Relaxed crystal structures

Ba2PbGeO5 (P21), relaxed in r2SCAN:
{"group": "P2_1", "cell": {"a": 5.326, "b": 10.637, "c": 5.649, "beta": 89.73}, "sites": [["Pb", "2a", 0.0295, 0, 0.0128], ["Ba", "2a", -0.0395, 0.7213, 0.4919], ["Ba", "2a", 0.505, 0.2491, 0.006], ["Ge", "2a", 0.5036, -0.0265, 0.4997], ["O", "2a", 0.0235, 0.7007, 0.9993], ["O", "2a", 0.1682, 0.4916, 0.5201], ["O", "2a", 0.3808, 0.0409, 0.762], ["O", "2a", 0.3562, 0.0509, 0.2595], ["O", "2a", 0.4452, 0.8092, 0.4924]]}
